Relaxed structures from a DFT study of these cases:
- Cu on W's site in WC (P-6m2)
- interstitial Cu in WC (P-6m2)
- Cu on C's site in WC (P-6m2)
- dissolved Cu in WC (P-6m2)
- Cu migration by the interstitial mechanism in WC (P-6m2)
- Cu migration by the vacancy mechanism in WC (P-6m2)
- a neutral C vacancy in WC (P-6m2)

They can include metastable forms and reference structures, such as a clean host or a free molecule. Learned potentials proposed many of the starting structures, and made any amorphous part.

The perfect supercell (64 C and 64 W atoms), relaxed in r2SCAN:
128
Lattice="0 0 11.343 11.6516 0 0 -5.8258 10.0905 0" pbc="T T T"
W 2.909 -0.001 -0.001
W 5.822 -0.001 -0.001
W 8.735 -0.001 -0.001
W 11.648 -0.001 -0.001
W 1.453 2.522 -0.001
W 4.366 2.522 -0.001
W 7.279 2.522 -0.001
W 10.192 2.522 -0.001
W -0.004 5.045 -0.001
W 2.909 5.045 -0.001
W 5.822 5.045 -0.001
W 8.735 5.045 -0.001
W -1.46 7.567 -0.001
W 1.453 7.567 -0.001
W 4.366 7.567 -0.001
W 7.279 7.567 -0.001
C -0.004 1.682 1.417
C 2.909 1.682 1.417
C 5.822 1.682 1.417
C 8.735 1.682 1.417
C -1.461 4.204 1.417
C 1.452 4.204 1.417
C 4.365 4.204 1.417
C 7.278 4.204 1.417
C -2.917 6.727 1.417
C -0.004 6.727 1.417
C 2.909 6.727 1.417
C 5.822 6.727 1.417
C -4.373 9.25 1.417
C -1.461 9.25 1.417
C 1.452 9.25 1.417
C 4.365 9.25 1.417
W 2.909 -0.001 2.835
W 5.822 -0.001 2.835
W 8.735 -0.001 2.835
W 11.648 -0.001 2.835
W 1.453 2.522 2.835
W 4.366 2.522 2.835
W 7.279 2.522 2.835
W 10.192 2.522 2.835
W -0.004 5.045 2.835
W 2.909 5.045 2.835
W 5.822 5.045 2.835
W 8.735 5.045 2.835
W -1.46 7.567 2.835
W 1.453 7.567 2.835
W 4.366 7.567 2.835
W 7.279 7.567 2.835
C -0.004 1.682 4.253
C 2.909 1.682 4.253
C 5.822 1.682 4.253
C 8.735 1.682 4.253
C -1.461 4.204 4.253
C 1.452 4.204 4.253
C 4.365 4.204 4.253
C 7.278 4.204 4.253
C -2.917 6.727 4.253
C -0.004 6.727 4.253
C 2.909 6.727 4.253
C 5.822 6.727 4.253
C -4.373 9.25 4.253
C -1.461 9.25 4.253
C 1.452 9.25 4.253
C 4.365 9.25 4.253
W 2.909 -0.001 5.671
W 5.822 -0.001 5.671
W 8.735 -0.001 5.671
W 11.648 -0.001 5.671
W 1.453 2.522 5.671
W 4.366 2.522 5.671
W 7.279 2.522 5.671
W 10.192 2.522 5.671
W -0.004 5.045 5.671
W 2.909 5.045 5.671
W 5.822 5.045 5.671
W 8.735 5.045 5.671
W -1.46 7.567 5.671
W 1.453 7.567 5.671
W 4.366 7.567 5.671
W 7.279 7.567 5.671
C -0.004 1.682 7.089
C 2.909 1.682 7.088
C 5.822 1.682 7.089
C 8.735 1.682 7.089
C -1.461 4.204 7.088
C 1.452 4.204 7.089
C 4.365 4.204 7.089
C 7.278 4.204 7.089
C -2.917 6.727 7.088
C -0.004 6.727 7.089
C 2.909 6.727 7.089
C 5.822 6.727 7.089
C -4.373 9.25 7.088
C -1.461 9.25 7.089
C 1.452 9.25 7.089
C 4.365 9.25 7.089
W 2.909 -0.001 8.506
W 5.822 -0.001 8.506
W 8.735 -0.001 8.506
W 11.648 -0.001 8.506
W 1.453 2.522 8.506
W 4.366 2.522 8.506
W 7.279 2.522 8.506
W 10.192 2.522 8.506
W -0.004 5.045 8.506
W 2.909 5.045 8.506
W 5.822 5.045 8.506
W 8.735 5.045 8.506
W -1.46 7.567 8.506
W 1.453 7.567 8.506
W 4.366 7.567 8.506
W 7.279 7.567 8.506
C -0.004 1.682 9.924
C 2.909 1.682 9.924
C 5.822 1.682 9.924
C 8.735 1.682 9.924
C -1.461 4.204 9.924
C 1.452 4.204 9.924
C 4.365 4.204 9.924
C 7.278 4.204 9.924
C -2.917 6.727 9.924
C -0.004 6.727 9.924
C 2.909 6.727 9.924
C 5.822 6.727 9.924
C -4.373 9.25 9.924
C -1.461 9.25 9.924
C 1.452 9.25 9.924
C 4.365 9.25 9.924
